Relaxed structures from a DFT study of Pt on Si's site next to interstitial C in Si (Fd-3m)

They can include metastable forms, forms that only their symmetry keeps from distorting, and reference structures, such as a clean host or a free molecule. Many lattices were held, and may come from another functional. Learned potentials proposed many of the starting structures, and made any amorphous part.

A supercell with the defect (1 C, 1 Pt and 215 Si atoms, charge +1, net moment 1 μB), relaxed in r2SCAN:
217
Lattice="16.3327 0 0 0 0 16.3327 0 -16.3327 0" pbc="T T T"
Si 8.853 -7.451 0.636
Si 6.159 -4.758 0.636
Si 6.124 -15.651 0.677
Si 0.725 -15.637 0.726
Si 3.405 -12.923 0.676
Si 8.845 -12.919 0.682
Si 14.306 -12.886 0.726
Si 0.687 -10.205 0.676
Si 6.127 -10.196 0.673
Si 11.568 -10.203 0.668
Si 3.414 -7.483 0.673
Si 14.292 -7.487 0.677
Si 0.691 -4.765 0.682
Si 11.547 -4.795 0.71
Si 8.815 -2.063 0.711
Si 3.407 -2.042 0.668
Si 11.571 -15.605 0.754
Si 14.337 -2.039 0.753
Si 4.764 -14.287 2.037
Si 2.045 -11.566 2.04
Si 7.483 -11.555 2.037
Si 4.767 -8.843 2.039
Si 10.208 -8.825 2.008
Si 15.656 -8.846 2.037
Si 2.055 -6.128 2.037
Si 7.491 -6.12 2.02
Si 4.786 -3.403 2.008
Si 10.181 -14.259 2.085
Si 15.663 -14.28 2.057
Si 12.924 -11.542 2.057
Si 12.935 -6.143 2.056
Si 10.206 -3.404 2.057
Si 15.684 -3.429 2.084
Si 2.068 -0.686 2.057
Si 7.467 -0.675 2.057
Si 12.932 -0.678 2.071
Si 3.41 -15.648 3.406
Si 8.831 -15.649 3.417
Si 14.301 -15.642 3.415
Si 0.689 -12.921 3.413
Si 6.123 -12.922 3.397
Si 11.571 -12.903 3.423
Si 3.405 -10.205 3.401
Si 8.848 -10.184 3.383
Si 14.296 -10.2 3.406
Si 0.688 -7.487 3.397
Si 6.131 -7.479 3.392
Si 11.565 -7.499 3.403
Si 3.427 -4.763 3.383
Si 8.839 -4.771 3.4
Si 14.294 -4.78 3.417
Si 0.707 -2.04 3.423
Si 6.112 -2.046 3.402
Si 11.566 -2.045 3.416
Si 2.047 -14.29 4.766
Si 7.47 -14.283 4.769
Si 12.931 -14.281 4.766
Si 4.762 -11.567 4.764
Si 15.653 -11.563 4.766
Si 10.195 -11.537 4.765
Si 12.927 -8.858 4.759
Si 2.044 -8.848 4.764
Si 7.487 -8.839 4.758
Si 4.771 -6.124 4.758
Si 10.203 -6.133 4.755
Si 15.66 -6.14 4.768
Si 2.074 -3.415 4.764
Si 7.478 -3.408 4.755
Si 12.933 -3.41 4.765
Si 4.752 -0.683 4.759
Si 10.201 -0.678 4.764
Si 15.662 -0.68 4.766
Si 0.689 -15.651 6.127
Si 6.093 -15.648 6.109
Si 11.565 -15.646 6.115
Si 3.402 -12.928 6.129
Si 8.838 -12.912 6.114
Si 14.292 -12.922 6.127
Si 0.683 -10.208 6.129
Si 6.126 -10.204 6.119
Si 11.566 -10.194 6.14
Si 3.407 -7.485 6.12
Si 8.845 -7.484 6.128
Si 14.296 -7.518 6.109
Si 0.699 -4.772 6.113
Si 6.126 -4.766 6.128
Si 11.564 -4.776 6.11
Si 3.417 -2.045 6.14
Si 8.835 -2.047 6.11
Si 14.297 -2.046 6.115
Si 12.922 -6.166 7.443
Si 7.444 -0.689 7.442
Si 4.754 -14.292 7.495
Si 10.201 -14.277 7.461
Si 15.658 -14.286 7.479
Si 2.04 -11.571 7.491
Si 7.48 -11.563 7.487
Si 12.926 -11.565 7.488
Si 15.651 -8.857 7.496
Si 4.765 -8.846 7.482
Si 10.199 -8.831 7.507
Si 2.047 -6.13 7.487
Si 7.485 -6.125 7.49
Si 4.78 -3.412 7.507
Si 10.198 -3.412 7.463
Si 15.667 -3.41 7.461
Si 2.046 -0.685 7.488
Si 12.929 -0.681 7.461
Si 14.289 -15.654 8.819
Si 8.776 -15.633 8.755
Si 6.117 -12.925 8.849
Si 11.561 -12.929 8.838
Si 3.403 -10.208 8.845
Si 0.686 -7.494 8.849
Si 6.124 -7.487 8.848
Si 8.849 -4.761 8.849
Si 14.312 -4.835 8.755
Si 0.682 -2.05 8.838
Si 11.561 -2.049 8.801
Si 3.395 -15.655 8.86
Si 0.678 -12.933 8.854
Si 8.843 -10.208 8.855
Si 14.288 -10.215 8.86
Si 11.572 -7.466 8.871
Si 3.403 -4.768 8.855
Si 6.145 -2.039 8.871
Si 12.933 -3.5 10.075
Si 10.111 -0.678 10.076
Si 2.023 -14.303 10.224
Si 7.487 -14.29 10.196
Si 12.931 -14.3 10.178
Si 4.757 -11.568 10.211
Si 10.208 -11.572 10.21
Si 15.641 -11.588 10.224
Si 2.043 -8.854 10.211
Si 7.482 -8.844 10.212
Si 12.925 -8.845 10.216
Si 4.767 -6.129 10.212
Si 15.654 -6.124 10.197
Si 2.039 -3.403 10.21
Si 4.766 -0.686 10.216
Si 15.644 -0.68 10.177
Si 10.2 -6.088 10.252
Si 7.523 -3.411 10.252
Si 11.448 -15.65 11.401
Si 14.294 -2.163 11.401
Si 0.649 -15.671 11.582
Si 6.144 -15.662 11.56
Si 14.272 -12.961 11.582
Si 3.397 -12.939 11.57
Si 8.853 -12.941 11.571
Si 0.672 -10.213 11.57
Si 6.123 -10.209 11.57
Si 11.566 -10.212 11.573
Si 3.402 -7.488 11.57
Si 8.843 -7.478 11.575
Si 14.281 -7.467 11.56
Si 0.67 -4.757 11.572
Si 6.132 -4.768 11.574
Si 11.556 -4.672 11.59
Si 8.939 -2.055 11.592
Si 3.399 -2.044 11.573
Si 12.414 -1.198 12.382
Si 4.775 -14.298 12.932
Si 10.225 -14.314 12.92
Si 2.024 -11.587 12.942
Si 7.489 -11.571 12.925
Si 12.929 -11.574 12.931
Si 4.776 -8.835 12.93
Si 10.207 -8.844 12.926
Si 15.645 -8.836 12.932
Si 2.04 -6.122 12.925
Si 7.546 -6.064 12.946
Si 12.908 -6.092 12.938
Si 4.767 -3.403 12.926
Si 15.629 -3.385 12.92
Si 2.036 -0.681 12.931
Si 7.518 -0.702 12.938
Si 15.578 -14.365 12.959
Pt 10.585 -3.027 13.04
C 13.031 -0.578 13.996
Si 9.025 -4.585 14.11
Si 3.403 -15.653 14.287
Si 8.842 -15.636 14.29
Si 0.643 -12.968 14.291
Si 6.123 -12.923 14.289
Si 11.58 -12.944 14.292
Si 3.402 -10.208 14.286
Si 8.848 -10.207 14.286
Si 14.29 -10.207 14.287
Si 0.687 -7.487 14.289
Si 6.155 -7.456 14.278
Si 11.566 -7.476 14.285
Si 3.403 -4.763 14.286
Si 14.307 -4.768 14.29
Si 0.667 -2.03 14.292
Si 6.134 -2.044 14.285
Si 14.266 -15.676 14.477
Si 11.849 -1.759 14.694
Si 4.765 -11.56 15.649
Si 10.21 -11.574 15.642
Si 2.05 -8.845 15.649
Si 7.49 -8.836 15.641
Si 12.932 -8.842 15.644
Si 4.774 -6.12 15.641
Si 10.205 -6.068 15.589
Si 2.036 -3.401 15.641
Si 7.542 -3.404 15.589
Si 4.768 -0.678 15.644
Si 2.046 -14.289 15.651
Si 7.481 -14.278 15.656
Si 12.923 -14.233 15.738
Si 15.654 -11.564 15.651
Si 15.664 -6.128 15.655
Si 15.71 -0.686 15.737
Si 13.004 -3.492 15.767
Si 10.118 -0.605 15.768

A supercell with the defect (1 C, 1 Pt and 63 Si atoms, charge +1, net moment 1 μB), relaxed in r2SCAN:
65
Lattice="10.8884 0 0 0 0 10.8885 0 -10.8885 0" pbc="T T T"
Si 0.549 -10.209 0.519
Si 3.402 -2.173 0.517
Si 6.113 -10.218 0.693
Si 3.394 -7.498 0.692
Si 8.836 -7.495 0.7
Si 6.115 -4.775 0.701
Si 0.683 -4.675 0.716
Si 8.937 -2.041 0.72
Si 1.506 -1.218 1.465
Si 10.22 -8.868 2.031
Si 4.742 -3.391 2.03
Si 4.717 -8.893 2.091
Si 2.031 -6.103 2.066
Si 7.522 -6.089 2.064
Si 7.507 -0.692 2.068
Pt 10.57 -3.043 2.165
C 2.14 -0.579 3.067
Si 9.004 -4.605 3.227
Si 8.84 -10.184 3.41
Si 0.683 -7.493 3.397
Si 6.125 -7.485 3.4
Si 3.426 -4.769 3.41
Si 6.115 -2.039 3.397
Si 3.375 -10.234 3.558
Si 0.964 -1.754 3.792
Si 10.197 -6.075 4.684
Si 7.533 -3.413 4.684
Si 2.032 -8.801 4.818
Si 7.488 -8.821 4.769
Si 4.788 -6.122 4.769
Si 4.809 -0.688 4.818
Si 2.115 -3.494 4.879
Si 10.113 -0.605 4.881
Si 6.14 -10.19 6.134
Si 3.42 -7.47 6.134
Si 8.857 -7.433 6.09
Si 0.646 -4.805 6.137
Si 6.177 -4.755 6.09
Si 8.804 -2.076 6.137
Si 0.689 -10.149 6.196
Si 3.462 -2.033 6.197
Si 4.772 -8.838 7.488
Si 10.169 -8.778 7.506
Si 2.038 -6.158 7.472
Si 7.493 -6.118 7.483
Si 4.833 -3.441 7.506
Si 10.194 -3.415 7.483
Si 2.043 -0.678 7.505
Si 7.452 -0.684 7.473
Si 3.412 -10.199 8.841
Si 8.771 -10.18 8.781
Si 6.131 -7.481 8.849
Si 3.431 -4.84 8.78
Si 0.666 -2.056 8.823
Si 0.684 -7.456 8.891
Si 8.844 -4.767 8.865
Si 6.156 -2.04 8.892
Si 2.051 -3.505 10.081
Si 10.107 -0.672 10.083
Si 2.047 -8.854 10.205
Si 7.468 -8.847 10.215
Si 4.764 -6.142 10.214
Si 4.758 -0.676 10.204
Si 10.19 -6.087 10.276
Si 7.525 -3.422 10.277

A supercell with the defect (1 C, 1 Pt and 63 Si atoms, charge +1, net moment 1 μB), relaxed in HSE06:
65
Lattice="10.8884 0 0 0 0 10.8885 0 -10.8885 0" pbc="T T T"
Si 0.548 -10.209 0.521
Si 3.403 -2.175 0.52
Si 6.115 -10.221 0.691
Si 3.39 -7.496 0.691
Si 8.834 -7.499 0.698
Si 6.112 -4.778 0.698
Si 0.675 -4.676 0.72
Si 8.936 -2.048 0.722
Si 1.51 -1.214 1.468
Si 10.219 -8.866 2.031
Si 4.745 -3.393 2.031
Si 4.722 -8.888 2.087
Si 2.027 -6.103 2.069
Si 7.519 -6.092 2.058
Si 7.508 -0.695 2.07
Pt 10.576 -3.036 2.181
C 2.152 -0.566 3.066
Si 8.998 -4.612 3.219
Si 8.837 -10.182 3.408
Si 0.68 -7.495 3.4
Si 6.126 -7.484 3.401
Si 3.427 -4.772 3.407
Si 6.115 -2.042 3.4
Si 3.388 -10.222 3.561
Si 0.985 -1.734 3.801
Si 10.195 -6.074 4.681
Si 7.536 -3.416 4.681
Si 2.034 -8.799 4.818
Si 7.487 -8.822 4.77
Si 4.788 -6.122 4.77
Si 4.81 -0.688 4.819
Si 2.116 -3.499 4.874
Si 10.109 -0.605 4.875
Si 6.141 -10.191 6.137
Si 3.419 -7.469 6.137
Si 8.855 -7.434 6.09
Si 0.644 -4.804 6.136
Si 6.176 -4.755 6.09
Si 8.805 -2.078 6.136
Si 0.69 -10.152 6.193
Si 3.459 -2.032 6.193
Si 4.772 -8.839 7.488
Si 10.171 -8.78 7.505
Si 2.034 -6.157 7.471
Si 7.492 -6.119 7.483
Si 4.831 -3.439 7.505
Si 10.196 -3.414 7.483
Si 2.043 -0.679 7.504
Si 7.454 -0.687 7.471
Si 3.41 -10.2 8.842
Si 8.772 -10.185 8.78
Si 6.128 -7.483 8.849
Si 3.426 -4.838 8.78
Si 0.667 -2.056 8.826
Si 0.682 -7.455 8.893
Si 8.843 -4.768 8.863
Si 6.156 -2.04 8.893
Si 2.048 -3.503 10.085
Si 10.109 -0.674 10.086
Si 2.046 -8.853 10.204
Si 7.469 -8.849 10.211
Si 4.761 -6.142 10.211
Si 4.758 -0.676 10.204
Si 10.186 -6.085 10.275
Si 7.525 -3.425 10.276

A supercell with the defect (1 C, 1 Pt and 63 Si atoms, charge +1, net moment 1 μB), relaxed in PBEsol:
65
Lattice="10.8884 0 0 0 0 10.8885 0 -10.8885 0" pbc="T T T"
Si 0.545 -10.209 0.516
Si 3.403 -2.178 0.512
Si 6.116 -10.212 0.692
Si 3.4 -7.496 0.692
Si 8.838 -7.496 0.704
Si 6.115 -4.774 0.705
Si 0.685 -4.663 0.73
Si 8.949 -2.039 0.733
Si 1.459 -1.267 1.439
Si 10.222 -8.869 2.032
Si 4.741 -3.389 2.031
Si 4.722 -8.888 2.093
Si 2.032 -6.104 2.065
Si 7.533 -6.078 2.07
Si 7.506 -0.69 2.066
Pt 10.587 -3.028 2.17
C 2.125 -0.593 3.026
Si 9.028 -4.582 3.216
Si 8.839 -10.182 3.411
Si 0.682 -7.493 3.397
Si 6.131 -7.478 3.399
Si 3.427 -4.769 3.411
Si 6.117 -2.04 3.397
Si 3.361 -10.248 3.521
Si 0.964 -1.75 3.81
Si 10.192 -6.07 4.678
Si 7.54 -3.418 4.677
Si 2.033 -8.813 4.803
Si 7.489 -8.817 4.772
Si 4.792 -6.119 4.771
Si 4.796 -0.688 4.803
Si 2.115 -3.504 4.89
Si 10.101 -0.602 4.893
Si 6.132 -10.19 6.123
Si 3.421 -7.478 6.123
Si 8.862 -7.428 6.089
Si 0.635 -4.81 6.145
Si 6.183 -4.749 6.089
Si 8.799 -2.087 6.146
Si 0.694 -10.149 6.197
Si 3.462 -2.029 6.198
Si 4.773 -8.837 7.484
Si 10.172 -8.771 7.506
Si 2.038 -6.169 7.466
Si 7.497 -6.114 7.485
Si 4.84 -3.438 7.506
Si 10.194 -3.415 7.496
Si 2.04 -0.681 7.511
Si 7.441 -0.683 7.467
Si 3.414 -10.197 8.837
Si 8.766 -10.175 8.769
Si 6.133 -7.479 8.844
Si 3.437 -4.846 8.767
Si 0.667 -2.056 8.837
Si 0.685 -7.454 8.901
Si 8.844 -4.767 8.878
Si 6.159 -2.038 8.902
Si 2.053 -3.518 10.077
Si 10.095 -0.67 10.08
Si 2.052 -8.856 10.209
Si 7.471 -8.844 10.212
Si 4.767 -6.14 10.212
Si 4.756 -0.669 10.207
Si 10.195 -6.082 10.289
Si 7.53 -3.417 10.291

A supercell with the defect (1 C, 1 Pt and 63 Si atoms, charge +1, net moment 1 μB), relaxed in RPBE:
65
Lattice="10.8884 0 0 0 0 10.8885 0 -10.8885 0" pbc="T T T"
Si 0.549 -10.205 0.517
Si 3.407 -2.174 0.514
Si 6.115 -10.214 0.693
Si 3.397 -7.496 0.692
Si 8.836 -7.497 0.703
Si 6.113 -4.775 0.703
Si 0.686 -4.678 0.717
Si 8.934 -2.038 0.721
Si 1.483 -1.243 1.448
Si 10.222 -8.868 2.032
Si 4.743 -3.389 2.032
Si 4.723 -8.887 2.089
Si 2.031 -6.106 2.065
Si 7.523 -6.088 2.066
Si 7.504 -0.691 2.066
Pt 10.577 -3.037 2.175
C 2.143 -0.576 3.042
Si 9.006 -4.605 3.222
Si 8.84 -10.183 3.408
Si 0.682 -7.493 3.398
Si 6.127 -7.482 3.4
Si 3.426 -4.769 3.408
Si 6.116 -2.04 3.399
Si 3.381 -10.229 3.542
Si 0.977 -1.741 3.811
Si 10.191 -6.075 4.68
Si 7.535 -3.419 4.68
Si 2.033 -8.805 4.813
Si 7.489 -8.82 4.77
Si 4.788 -6.12 4.77
Si 4.804 -0.688 4.814
Si 2.115 -3.503 4.885
Si 10.105 -0.605 4.887
Si 6.138 -10.189 6.131
Si 3.421 -7.472 6.131
Si 8.859 -7.432 6.089
Si 0.637 -4.808 6.141
Si 6.178 -4.751 6.09
Si 8.801 -2.085 6.141
Si 0.69 -10.15 6.196
Si 3.46 -2.032 6.197
Si 4.774 -8.836 7.487
Si 10.171 -8.775 7.506
Si 2.035 -6.162 7.469
Si 7.493 -6.117 7.483
Si 4.836 -3.438 7.506
Si 10.195 -3.416 7.491
Si 2.041 -0.68 7.508
Si 7.448 -0.686 7.47
Si 3.413 -10.197 8.838
Si 8.769 -10.178 8.774
Si 6.132 -7.479 8.848
Si 3.434 -4.842 8.772
Si 0.667 -2.055 8.832
Si 0.683 -7.455 8.896
Si 8.843 -4.768 8.87
Si 6.157 -2.039 8.897
Si 2.053 -3.51 10.08
Si 10.101 -0.67 10.083
Si 2.051 -8.853 10.205
Si 7.471 -8.846 10.213
Si 4.764 -6.14 10.213
Si 4.758 -0.67 10.205
Si 10.19 -6.087 10.281
Si 7.525 -3.421 10.282
